Relaxed structures from a DFT study of the reaction Ga (adatom) + Si (top layer) → Ga (top layer) + Si (adatom) (incorporation of an adatom) on clean Si(001)-2×1, strained by −1.5% in its plane

They can include metastable forms and reference structures, such as a clean host or a free molecule. Learned potentials proposed many of the starting structures, and made any amorphous part.

A slab (GaH32Si112, net moment 1 μB), relaxed in r2SCAN+rVV10 with the first 64 atoms held:
145
Lattice="15.1441 0 0 0 15.1441 0 0 0 25" pbc="T T F"
H 1.893 0.771 6
H 5.679 0.771 6
H 9.465 0.771 6
H 13.251 0.771 6
H 1.893 3.015 6
H 5.679 3.015 6
H 9.465 3.015 6
H 13.251 3.015 6
H 1.893 4.557 6
H 5.679 4.557 6
H 9.465 4.557 6
H 13.251 4.557 6
H 1.893 6.801 6
H 5.679 6.801 6
H 9.465 6.801 6
H 13.251 6.801 6
H 1.893 8.343 6
H 5.679 8.343 6
H 9.465 8.343 6
H 13.251 8.343 6
H 1.893 10.587 6
H 5.679 10.587 6
H 9.465 10.587 6
H 13.251 10.587 6
H 1.893 12.129 6
H 5.679 12.129 6
H 9.465 12.129 6
H 13.251 12.129 6
H 1.893 14.373 6
H 5.679 14.373 6
H 9.465 14.373 6
H 13.251 14.373 6
Si 1.893 1.893 6.98
Si 5.679 1.893 6.98
Si 9.465 1.893 6.98
Si 13.251 1.893 6.98
Si 1.893 5.679 6.98
Si 5.679 5.679 6.98
Si 9.465 5.679 6.98
Si 13.251 5.679 6.98
Si 1.893 9.465 6.98
Si 5.679 9.465 6.98
Si 9.465 9.465 6.98
Si 13.251 9.465 6.98
Si 1.893 13.251 6.98
Si 5.679 13.251 6.98
Si 9.465 13.251 6.98
Si 13.251 13.251 6.98
Si 0 1.893 8.354
Si 3.786 1.893 8.354
Si 7.572 1.893 8.354
Si 11.358 1.893 8.354
Si 0 5.679 8.354
Si 3.786 5.679 8.354
Si 7.572 5.679 8.354
Si 11.358 5.679 8.354
Si 0 9.465 8.354
Si 3.786 9.465 8.354
Si 7.572 9.465 8.354
Si 11.358 9.465 8.354
Si 0 13.251 8.354
Si 3.786 13.251 8.354
Si 7.572 13.251 8.354
Si 11.358 13.251 8.354
Si 3.806 0.001 9.732
Si 7.514 0.002 9.732
Si 11.367 0.002 9.733
Si 15.077 0.001 9.727
Si 3.843 3.781 9.716
Si 7.557 3.784 9.722
Si 11.425 3.781 9.722
Si 15.126 3.785 9.724
Si 3.804 7.575 9.72
Si 7.528 7.571 9.728
Si 11.394 7.578 9.717
Si 15.085 7.574 9.725
Si 3.842 11.359 9.724
Si 7.551 11.357 9.725
Si 11.405 11.354 9.735
Si 15.118 11.359 9.725
Si 1.863 0.002 11.004
Si 9.434 0.009 11.027
Si 1.921 3.784 11
Si 9.495 3.765 10.996
Si 1.87 7.573 11.002
Si 9.467 7.576 10.998
Si 9.472 11.347 11.024
Si 1.913 11.361 10.999
Si 5.656 0.006 11.205
Si 13.218 0.005 11.196
Si 5.698 3.767 11.173
Si 13.284 3.783 11.192
Si 5.656 7.579 11.176
Si 13.232 7.575 11.196
Si 5.703 11.369 11.188
Si 13.271 11.36 11.196
Si 1.905 5.678 12.344
Si 9.591 5.671 12.295
Si 1.886 9.468 12.343
Si 1.889 13.251 12.348
Si 1.89 1.895 12.351
Si 9.452 1.902 12.381
Si 9.482 9.444 12.369
Si 9.459 13.248 12.358
Si 5.687 1.901 12.632
Si 13.237 1.897 12.62
Si 5.649 5.67 12.559
Si 13.265 5.676 12.605
Si 5.652 9.471 12.599
Si 13.244 9.47 12.619
Si 5.679 13.253 12.621
Si 13.244 13.255 12.613
Si 7.717 5.678 13.664
Si 0.089 1.783 13.893
Si 7.676 1.82 13.924
Si 3.688 2.009 13.891
Si 11.254 2.033 13.913
Si 3.698 5.564 13.892
Si 11.294 5.557 13.885
Si 0.108 5.788 13.882
Si 0.093 9.353 13.889
Si 7.637 9.444 13.878
Si 3.677 9.589 13.889
Si 11.251 9.551 13.894
Si 3.685 13.142 13.89
Si 11.256 13.161 13.894
Si 0.091 13.363 13.89
Si 7.665 13.381 13.908
Si 2.795 0.004 14.63
Si 10.366 0.026 14.635
Si 0.991 3.784 14.635
Si 2.803 7.574 14.621
Si 0.985 11.359 14.63
Si 8.604 11.406 14.662
Si 8.471 3.806 14.886
Si 8.345 7.516 15.006
Si 10.727 7.541 14.96
Si 0.58 0 15.385
Si 8.155 0.018 15.391
Si 3.212 3.786 15.395
Si 10.842 3.817 15.433
Si 0.592 7.568 15.38
Si 3.2 11.365 15.395
Si 10.814 11.361 15.375
Ga 7.786 5.595 16.472

A slab (GaH32Si112, net moment 1 μB), relaxed in r2SCAN+rVV10 with the first 64 atoms held:
145
Lattice="15.1441 0 0 0 15.1441 0 0 0 25" pbc="T T F"
H 1.893 0.771 6
H 5.679 0.771 6
H 9.465 0.771 6
H 13.251 0.771 6
H 1.893 3.015 6
H 5.679 3.015 6
H 9.465 3.015 6
H 13.251 3.015 6
H 1.893 4.557 6
H 5.679 4.557 6
H 9.465 4.557 6
H 13.251 4.557 6
H 1.893 6.801 6
H 5.679 6.801 6
H 9.465 6.801 6
H 13.251 6.801 6
H 1.893 8.343 6
H 5.679 8.343 6
H 9.465 8.343 6
H 13.251 8.343 6
H 1.893 10.587 6
H 5.679 10.587 6
H 9.465 10.587 6
H 13.251 10.587 6
H 1.893 12.129 6
H 5.679 12.129 6
H 9.465 12.129 6
H 13.251 12.129 6
H 1.893 14.373 6
H 5.679 14.373 6
H 9.465 14.373 6
H 13.251 14.373 6
Si 1.893 1.893 6.98
Si 5.679 1.893 6.98
Si 9.465 1.893 6.98
Si 13.251 1.893 6.98
Si 1.893 5.679 6.98
Si 5.679 5.679 6.98
Si 9.465 5.679 6.98
Si 13.251 5.679 6.98
Si 1.893 9.465 6.98
Si 5.679 9.465 6.98
Si 9.465 9.465 6.98
Si 13.251 9.465 6.98
Si 1.893 13.251 6.98
Si 5.679 13.251 6.98
Si 9.465 13.251 6.98
Si 13.251 13.251 6.98
Si 0 1.893 8.354
Si 3.786 1.893 8.354
Si 7.572 1.893 8.354
Si 11.358 1.893 8.354
Si 0 5.679 8.354
Si 3.786 5.679 8.354
Si 7.572 5.679 8.354
Si 11.358 5.679 8.354
Si 0 9.465 8.354
Si 3.786 9.465 8.354
Si 7.572 9.465 8.354
Si 11.358 9.465 8.354
Si 0 13.251 8.354
Si 3.786 13.251 8.354
Si 7.572 13.251 8.354
Si 11.358 13.251 8.354
Si 15.078 -0.001 9.727
Si 3.842 3.785 9.724
Si 7.55 3.787 9.724
Si 11.405 3.79 9.735
Si 15.117 3.786 9.725
Si 3.804 7.569 9.72
Si 7.528 7.573 9.728
Si 11.394 7.566 9.717
Si 15.084 7.571 9.725
Si 3.843 11.363 9.716
Si 7.557 11.36 9.722
Si 11.424 11.362 9.723
Si 15.127 11.36 9.724
Si 3.806 15.142 9.732
Si 7.514 15.143 9.732
Si 11.367 15.142 9.733
Si 1.913 3.783 10.999
Si 9.472 3.797 11.023
Si 1.87 7.57 11.001
Si 9.467 7.569 10.999
Si 1.921 11.36 11
Si 9.495 11.379 10.995
Si 1.863 15.142 11.004
Si 9.434 15.135 11.027
Si 5.703 3.775 11.187
Si 13.272 3.784 11.196
Si 5.656 7.565 11.176
Si 13.231 7.569 11.197
Si 5.698 11.377 11.173
Si 13.284 11.361 11.192
Si 5.656 15.138 11.205
Si 13.218 15.139 11.196
Si 1.889 1.893 12.347
Si 1.886 5.675 12.344
Si 1.905 9.466 12.343
Si 9.592 9.474 12.296
Si 9.46 1.897 12.357
Si 9.481 5.7 12.369
Si 1.89 13.249 12.352
Si 9.453 13.242 12.382
Si 5.68 1.891 12.622
Si 13.245 1.889 12.614
Si 5.652 5.672 12.598
Si 13.244 5.674 12.618
Si 5.648 9.474 12.559
Si 13.265 9.469 12.607
Si 5.688 13.244 12.632
Si 13.238 13.248 12.618
Si 7.717 9.466 13.663
Si 0.092 1.779 13.89
Si 7.666 1.761 13.907
Si 3.684 2.005 13.89
Si 11.255 1.987 13.893
Si 3.678 5.557 13.889
Si 11.251 5.592 13.895
Si 7.637 5.697 13.878
Si 0.093 5.789 13.889
Si 0.109 9.354 13.882
Si 3.698 9.582 13.892
Si 11.295 9.59 13.887
Si 3.69 13.137 13.892
Si 11.255 13.115 13.912
Si 7.677 13.323 13.924
Si 0.089 13.359 13.893
Si 0.985 3.784 14.63
Si 2.804 7.572 14.621
Si 0.991 11.359 14.635
Si 2.795 15.142 14.63
Si 10.366 15.121 14.634
Si 8.606 3.736 14.662
Si 8.47 11.337 14.887
Si 8.343 7.626 15.004
Si 10.725 7.604 14.956
Si 3.2 3.781 15.395
Si 10.815 3.784 15.378
Si 0.592 7.574 15.38
Si 10.841 11.331 15.433
Si 3.212 11.36 15.395
Si 0.58 15.142 15.385
Si 8.155 15.125 15.391
Ga 7.787 9.546 16.473

A slab (GaH32Si112, net moment 1 μB), relaxed in r2SCAN+rVV10 with the first 64 atoms held:
145
Lattice="15.1441 0 0 0 15.1441 0 0 0 25" pbc="T T F"
H 1.893 0.771 6
H 5.679 0.771 6
H 9.465 0.771 6
H 13.251 0.771 6
H 1.893 3.015 6
H 5.679 3.015 6
H 9.465 3.015 6
H 13.251 3.015 6
H 1.893 4.557 6
H 5.679 4.557 6
H 9.465 4.557 6
H 13.251 4.557 6
H 1.893 6.801 6
H 5.679 6.801 6
H 9.465 6.801 6
H 13.251 6.801 6
H 1.893 8.343 6
H 5.679 8.343 6
H 9.465 8.343 6
H 13.251 8.343 6
H 1.893 10.587 6
H 5.679 10.587 6
H 9.465 10.587 6
H 13.251 10.587 6
H 1.893 12.129 6
H 5.679 12.129 6
H 9.465 12.129 6
H 13.251 12.129 6
H 1.893 14.373 6
H 5.679 14.373 6
H 9.465 14.373 6
H 13.251 14.373 6
Si 1.893 1.893 6.98
Si 5.679 1.893 6.98
Si 9.465 1.893 6.98
Si 13.251 1.893 6.98
Si 1.893 5.679 6.98
Si 5.679 5.679 6.98
Si 9.465 5.679 6.98
Si 13.251 5.679 6.98
Si 1.893 9.465 6.98
Si 5.679 9.465 6.98
Si 9.465 9.465 6.98
Si 13.251 9.465 6.98
Si 1.893 13.251 6.98
Si 5.679 13.251 6.98
Si 9.465 13.251 6.98
Si 13.251 13.251 6.98
Si 0 1.893 8.354
Si 3.786 1.893 8.354
Si 7.572 1.893 8.354
Si 11.358 1.893 8.354
Si 0 5.679 8.354
Si 3.786 5.679 8.354
Si 7.572 5.679 8.354
Si 11.358 5.679 8.354
Si 0 9.465 8.354
Si 3.786 9.465 8.354
Si 7.572 9.465 8.354
Si 11.358 9.465 8.354
Si 0 13.251 8.354
Si 3.786 13.251 8.354
Si 7.572 13.251 8.354
Si 11.358 13.251 8.354
Si 3.807 -0.001 9.726
Si 7.515 0.001 9.724
Si 11.384 0 9.725
Si 3.845 3.788 9.732
Si 7.552 3.788 9.732
Si 11.425 3.787 9.727
Si 15.135 3.788 9.732
Si 3.801 7.57 9.722
Si 7.515 7.567 9.717
Si 11.375 7.571 9.724
Si 15.077 7.568 9.722
Si 3.832 11.357 9.727
Si 7.555 11.361 9.72
Si 11.418 11.359 9.725
Si 15.109 11.364 9.717
Si 15.097 15.14 9.735
Si 9.445 0.003 10.999
Si 1.924 3.795 11.026
Si 9.495 3.788 11.004
Si 1.862 7.549 10.996
Si 9.437 7.57 11
Si 1.893 11.362 10.997
Si 9.489 11.36 11.002
Si 1.885 15.132 11.025
Si 5.655 0.01 11.189
Si 13.231 0.002 11.196
Si 5.702 3.792 11.205
Si 13.284 3.792 11.196
Si 5.66 7.553 11.173
Si 13.218 7.569 11.192
Si 5.703 11.366 11.177
Si 13.271 11.361 11.196
Si 9.469 1.893 12.347
Si 1.771 9.456 12.292
Si 9.453 9.464 12.343
Si 9.472 13.255 12.344
Si 1.898 1.89 12.356
Si 1.905 5.686 12.383
Si 9.469 5.681 12.352
Si 1.879 13.228 12.371
Si 5.679 1.895 12.622
Si 13.257 1.898 12.613
Si 5.671 5.687 12.632
Si 13.266 5.683 12.619
Si 5.711 9.457 12.559
Si 13.237 9.462 12.605
Si 5.706 13.257 12.6
Si 13.258 13.256 12.617
Si 3.642 9.464 13.665
Si 0.103 1.804 13.892
Si 7.674 1.782 13.89
Si 3.692 2.024 13.906
Si 11.267 2.007 13.89
Si 3.682 5.607 13.925
Si 11.27 5.571 13.893
Si 0.104 5.821 13.914
Si 7.669 5.794 13.892
Si 0.066 9.342 13.882
Si 7.662 9.348 13.893
Si 11.25 9.576 13.882
Si 11.266 13.141 13.889
Si 3.722 13.229 13.882
Si 0.107 13.338 13.895
Si 7.681 13.373 13.89
Si 10.374 0.002 14.63
Si 0.991 3.813 14.636
Si 8.565 3.789 14.629
Si 10.367 7.571 14.634
Si 8.556 11.358 14.622
Si 2.754 0.048 14.662
Si 2.888 7.593 14.888
Si 0.634 11.326 14.955
Si 3.016 11.301 15.013
Si 0.545 0.004 15.374
Si 8.158 0.005 15.395
Si 3.203 3.804 15.391
Si 10.779 3.788 15.385
Si 0.517 7.607 15.435
Si 8.147 7.571 15.396
Si 10.767 11.356 15.38
Ga 3.579 9.377 16.474

A slab (GaH32Si112, net moment 1 μB), relaxed in r2SCAN+rVV10 with the first 64 atoms held:
145
Lattice="15.1441 0 0 0 15.1441 0 0 0 25" pbc="T T F"
H 1.893 0.771 6
H 5.679 0.771 6
H 9.465 0.771 6
H 13.251 0.771 6
H 1.893 3.015 6
H 5.679 3.015 6
H 9.465 3.015 6
H 13.251 3.015 6
H 1.893 4.557 6
H 5.679 4.557 6
H 9.465 4.557 6
H 13.251 4.557 6
H 1.893 6.801 6
H 5.679 6.801 6
H 9.465 6.801 6
H 13.251 6.801 6
H 1.893 8.343 6
H 5.679 8.343 6
H 9.465 8.343 6
H 13.251 8.343 6
H 1.893 10.587 6
H 5.679 10.587 6
H 9.465 10.587 6
H 13.251 10.587 6
H 1.893 12.129 6
H 5.679 12.129 6
H 9.465 12.129 6
H 13.251 12.129 6
H 1.893 14.373 6
H 5.679 14.373 6
H 9.465 14.373 6
H 13.251 14.373 6
Si 1.893 1.893 6.98
Si 5.679 1.893 6.98
Si 9.465 1.893 6.98
Si 13.251 1.893 6.98
Si 1.893 5.679 6.98
Si 5.679 5.679 6.98
Si 9.465 5.679 6.98
Si 13.251 5.679 6.98
Si 1.893 9.465 6.98
Si 5.679 9.465 6.98
Si 9.465 9.465 6.98
Si 13.251 9.465 6.98
Si 1.893 13.251 6.98
Si 5.679 13.251 6.98
Si 9.465 13.251 6.98
Si 13.251 13.251 6.98
Si 0 1.893 8.354
Si 3.786 1.893 8.354
Si 7.572 1.893 8.354
Si 11.358 1.893 8.354
Si 0 5.679 8.354
Si 3.786 5.679 8.354
Si 7.572 5.679 8.354
Si 11.358 5.679 8.354
Si 0 9.465 8.354
Si 3.786 9.465 8.354
Si 7.572 9.465 8.354
Si 11.358 9.465 8.354
Si 0 13.251 8.354
Si 3.786 13.251 8.354
Si 7.572 13.251 8.354
Si 11.358 13.251 8.354
Si 3.807 0 9.731
Si 7.509 0 9.728
Si 11.373 0 9.725
Si 15.084 0 9.723
Si 3.855 3.789 9.739
Si 7.54 3.79 9.737
Si 11.396 3.781 9.716
Si 15.137 3.782 9.716
Si 3.829 7.572 9.724
Si 7.505 7.572 9.731
Si 11.368 7.572 9.717
Si 15.093 7.572 9.715
Si 3.855 11.355 9.739
Si 7.541 11.354 9.737
Si 11.396 11.362 9.716
Si 15.137 11.362 9.716
Si 1.865 0.001 11.005
Si 9.438 0 11.005
Si 1.92 3.787 11.012
Si 9.477 3.794 11.014
Si 1.887 7.572 10.978
Si 9.436 7.572 11.002
Si 1.92 11.359 11.012
Si 9.478 11.35 11.015
Si 13.272 3.746 11.139
Si 13.272 11.397 11.139
Si 5.655 0 11.206
Si 13.224 0 11.184
Si 5.705 3.812 11.239
Si 5.66 7.572 11.228
Si 13.227 7.572 11.158
Si 5.704 11.331 11.239
Si 9.467 1.894 12.348
Si 1.944 5.698 12.329
Si 1.943 9.448 12.328
Si 9.467 13.251 12.35
Si 1.896 1.892 12.357
Si 9.462 5.689 12.354
Si 9.461 9.454 12.354
Si 1.896 13.254 12.358
Si 13.222 5.638 12.514
Si 13.221 9.505 12.514
Si 5.691 1.896 12.632
Si 13.253 1.887 12.601
Si 5.691 13.247 12.631
Si 13.253 13.257 12.6
Si 5.689 5.71 12.695
Si 5.687 9.433 12.696
Si 0.062 5.686 13.743
Si 0.062 9.457 13.744
Si 11.276 5.562 13.815
Si 11.276 9.581 13.816
Si 0.089 1.765 13.892
Si 7.688 1.791 13.908
Si 3.692 1.999 13.902
Si 11.271 2.004 13.88
Si 3.637 5.642 13.946
Si 3.635 9.503 13.945
Si 3.693 13.147 13.903
Si 11.273 13.141 13.881
Si 0.088 13.378 13.891
Si 7.687 13.352 13.909
Si 7.725 5.835 13.962
Si 7.724 9.307 13.962
Si 2.79 0 14.641
Si 10.384 0 14.632
Si 1.006 3.751 14.623
Si 8.6 3.801 14.633
Si 8.598 11.341 14.633
Si 1.006 11.392 14.623
Si 10.803 7.571 14.934
Si 0.456 7.571 15.08
Si 2.944 7.572 15.129
Si 0.571 -0.001 15.399
Si 8.175 0 15.395
Si 3.203 3.794 15.376
Si 10.829 3.805 15.352
Si 10.827 11.339 15.35
Si 3.202 11.35 15.375
Si 8.352 7.571 15.518
Ga 13.147 7.571 15.895

A slab (GaH32Si112, net moment 1 μB), relaxed in r2SCAN+rVV10 with the first 64 atoms held:
145
Lattice="15.1441 0 0 0 15.1441 0 0 0 25" pbc="T T F"
H 1.893 0.771 6
H 5.679 0.771 6
H 9.465 0.771 6
H 13.251 0.771 6
H 1.893 3.015 6
H 5.679 3.015 6
H 9.465 3.015 6
H 13.251 3.015 6
H 1.893 4.557 6
H 5.679 4.557 6
H 9.465 4.557 6
H 13.251 4.557 6
H 1.893 6.801 6
H 5.679 6.801 6
H 9.465 6.801 6
H 13.251 6.801 6
H 1.893 8.343 6
H 5.679 8.343 6
H 9.465 8.343 6
H 13.251 8.343 6
H 1.893 10.587 6
H 5.679 10.587 6
H 9.465 10.587 6
H 13.251 10.587 6
H 1.893 12.129 6
H 5.679 12.129 6
H 9.465 12.129 6
H 13.251 12.129 6
H 1.893 14.373 6
H 5.679 14.373 6
H 9.465 14.373 6
H 13.251 14.373 6
Si 1.893 1.893 6.98
Si 5.679 1.893 6.98
Si 9.465 1.893 6.98
Si 13.251 1.893 6.98
Si 1.893 5.679 6.98
Si 5.679 5.679 6.98
Si 9.465 5.679 6.98
Si 13.251 5.679 6.98
Si 1.893 9.465 6.98
Si 5.679 9.465 6.98
Si 9.465 9.465 6.98
Si 13.251 9.465 6.98
Si 1.893 13.251 6.98
Si 5.679 13.251 6.98
Si 9.465 13.251 6.98
Si 13.251 13.251 6.98
Si 0 1.893 8.354
Si 3.786 1.893 8.354
Si 7.572 1.893 8.354
Si 11.358 1.893 8.354
Si 0 5.679 8.354
Si 3.786 5.679 8.354
Si 7.572 5.679 8.354
Si 11.358 5.679 8.354
Si 0 9.465 8.354
Si 3.786 9.465 8.354
Si 7.572 9.465 8.354
Si 11.358 9.465 8.354
Si 0 13.251 8.354
Si 3.786 13.251 8.354
Si 7.572 13.251 8.354
Si 11.358 13.251 8.354
Si 3.794 0.004 9.715
Si 7.533 0.005 9.715
Si 3.846 3.786 9.723
Si 7.557 3.786 9.724
Si 11.421 3.786 9.728
Si 15.123 3.786 9.732
Si 3.793 7.568 9.715
Si 7.534 7.568 9.715
Si 11.389 7.576 9.737
Si 15.075 7.576 9.739
Si 3.835 11.358 9.716
Si 7.562 11.358 9.717
Si 11.424 11.358 9.732
Si 15.1 11.358 9.724
Si 11.39 15.14 9.737
Si 15.076 15.141 9.739
Si 1.921 3.785 11.006
Si 9.492 3.786 11.005
Si 1.866 7.573 11.012
Si 9.452 7.58 11.014
Si 1.897 11.358 10.98
Si 9.494 11.358 11.002
Si 1.867 15.141 11.012
Si 9.453 15.136 11.013
Si 5.658 0.039 11.139
Si 5.658 7.534 11.139
Si 5.706 3.787 11.183
Si 13.275 3.786 11.207
Si 13.226 7.599 11.239
Si 5.702 11.359 11.157
Si 13.27 11.359 11.228
Si 13.225 15.118 11.238
Si 9.463 1.892 12.347
Si 9.463 5.679 12.35
Si 1.841 9.483 12.33
Si 1.841 13.232 12.331
Si 1.889 1.892 12.356
Si 1.889 5.678 12.357
Si 9.469 9.476 12.354
Si 9.468 13.241 12.354
Si 5.707 9.425 12.514
Si 5.707 13.293 12.514
Si 5.677 1.9 12.6
Si 13.239 1.889 12.631
Si 5.677 5.673 12.6
Si 13.239 5.683 12.631
Si 13.242 9.497 12.696
Si 13.241 13.221 12.695
Si 3.723 9.475 13.745
Si 3.723 13.242 13.745
Si 7.654 9.35 13.815
Si 7.653 13.368 13.815
Si 0.093 1.787 13.902
Si 7.658 1.783 13.879
Si 3.697 2.02 13.891
Si 11.242 1.994 13.907
Si 3.698 5.553 13.891
Si 11.243 5.579 13.909
Si 0.092 5.784 13.903
Si 7.657 5.789 13.881
Si 0.149 9.427 13.945
Si 0.148 13.289 13.946
Si 11.205 9.623 13.962
Si 11.205 13.095 13.962
Si 2.779 0.034 14.624
Si 0.994 3.785 14.639
Si 8.547 3.786 14.631
Si 2.78 7.538 14.623
Si 10.331 7.589 14.633
Si 10.328 15.129 14.632
Si 8.128 11.359 14.932
Si 0.837 11.358 15.129
Si 3.329 11.359 15.083
Si 8.101 7.592 15.35
Si 3.213 3.786 15.396
Si 10.756 3.786 15.394
Si 0.585 7.58 15.375
Si 0.583 15.136 15.375
Si 8.099 15.126 15.351
Si 10.579 11.359 15.517
Ga 5.781 11.359 15.898

A slab (GaH32Si112, net moment 1 μB), relaxed in r2SCAN+rVV10 with the first 64 atoms held:
145
Lattice="15.1441 0 0 0 15.1441 0 0 0 25" pbc="T T F"
H 1.893 0.771 6
H 5.679 0.771 6
H 9.465 0.771 6
H 13.251 0.771 6
H 1.893 3.015 6
H 5.679 3.015 6
H 9.465 3.015 6
H 13.251 3.015 6
H 1.893 4.557 6
H 5.679 4.557 6
H 9.465 4.557 6
H 13.251 4.557 6
H 1.893 6.801 6
H 5.679 6.801 6
H 9.465 6.801 6
H 13.251 6.801 6
H 1.893 8.343 6
H 5.679 8.343 6
H 9.465 8.343 6
H 13.251 8.343 6
H 1.893 10.587 6
H 5.679 10.587 6
H 9.465 10.587 6
H 13.251 10.587 6
H 1.893 12.129 6
H 5.679 12.129 6
H 9.465 12.129 6
H 13.251 12.129 6
H 1.893 14.373 6
H 5.679 14.373 6
H 9.465 14.373 6
H 13.251 14.373 6
Si 1.893 1.893 6.98
Si 5.679 1.893 6.98
Si 9.465 1.893 6.98
Si 13.251 1.893 6.98
Si 1.893 5.679 6.98
Si 5.679 5.679 6.98
Si 9.465 5.679 6.98
Si 13.251 5.679 6.98
Si 1.893 9.465 6.98
Si 5.679 9.465 6.98
Si 9.465 9.465 6.98
Si 13.251 9.465 6.98
Si 1.893 13.251 6.98
Si 5.679 13.251 6.98
Si 9.465 13.251 6.98
Si 13.251 13.251 6.98
Si 0 1.893 8.354
Si 3.786 1.893 8.354
Si 7.572 1.893 8.354
Si 11.358 1.893 8.354
Si 0 5.679 8.354
Si 3.786 5.679 8.354
Si 7.572 5.679 8.354
Si 11.358 5.679 8.354
Si 0 9.465 8.354
Si 3.786 9.465 8.354
Si 7.572 9.465 8.354
Si 11.358 9.465 8.354
Si 0 13.251 8.354
Si 3.786 13.251 8.354
Si 7.572 13.251 8.354
Si 11.358 13.251 8.354
Si 3.812 0.003 9.73
Si 7.518 0.004 9.734
Si 11.371 0.003 9.732
Si 3.846 3.783 9.72
Si 7.55 3.784 9.722
Si 11.412 3.786 9.729
Si 15.13 3.784 9.719
Si 3.8 7.575 9.719
Si 7.518 7.573 9.729
Si 11.38 7.574 9.722
Si 15.084 7.575 9.72
Si 3.842 11.362 9.72
Si 7.559 11.355 9.732
Si 11.412 11.354 9.734
Si 15.118 11.355 9.73
Si 15.088 15.141 9.719
Si 1.87 0 11
Si 9.439 0.014 11.032
Si 1.921 3.785 11
Si 9.48 3.784 11.007
Si 1.865 7.574 11
Si 9.45 7.574 11.007
Si 9.491 11.343 11.032
Si 1.916 11.359 11
Si 5.66 0.014 11.205
Si 5.701 3.781 11.185
Si 13.285 3.775 11.179
Si 5.645 7.584 11.179
Si 13.229 7.577 11.185
Si 13.27 11.343 11.205
Si 5.699 11.376 11.181
Si 13.231 15.127 11.18
Si 1.902 1.893 12.346
Si 1.893 5.68 12.342
Si 9.465 5.679 12.334
Si 1.883 9.466 12.346
Si 1.893 13.252 12.344
Si 9.465 1.92 12.385
Si 9.466 9.438 12.386
Si 9.466 13.251 12.362
Si 5.694 1.908 12.636
Si 13.281 1.874 12.586
Si 5.651 5.683 12.576
Si 13.279 5.675 12.577
Si 13.235 9.449 12.636
Si 5.65 9.485 12.587
Si 13.251 13.242 12.613
Si 5.68 13.261 12.615
Si 11.29 5.556 13.813
Si 7.64 5.804 13.814
Si 0.106 1.771 13.886
Si 7.686 1.851 13.934
Si 3.693 2.012 13.895
Si 11.308 1.952 13.866
Si 3.686 5.57 13.884
Si 0.1 5.788 13.884
Si 0.092 9.346 13.894
Si 7.623 9.408 13.867
Si 11.244 9.507 13.935
Si 3.679 9.587 13.886
Si 3.687 13.146 13.887
Si 11.267 13.116 13.899
Si 0.098 13.357 13.887
Si 7.665 13.387 13.9
Si 2.795 0.006 14.631
Si 0.986 3.781 14.624
Si 2.799 7.577 14.625
Si 0.987 11.352 14.63
Si 8.546 11.38 14.636
Si 10.388 15.123 14.635
Si 8.463 3.873 14.814
Si 10.472 7.485 14.822
Si 10.838 3.783 15.308
Si 8.093 7.576 15.308
Si 8.176 0.026 15.375
Si 3.2 3.793 15.387
Si 0.585 7.565 15.387
Si 10.758 11.333 15.376
Si 3.203 11.365 15.386
Si 0.579 15.138 15.388
Ga 9.469 5.684 16.679
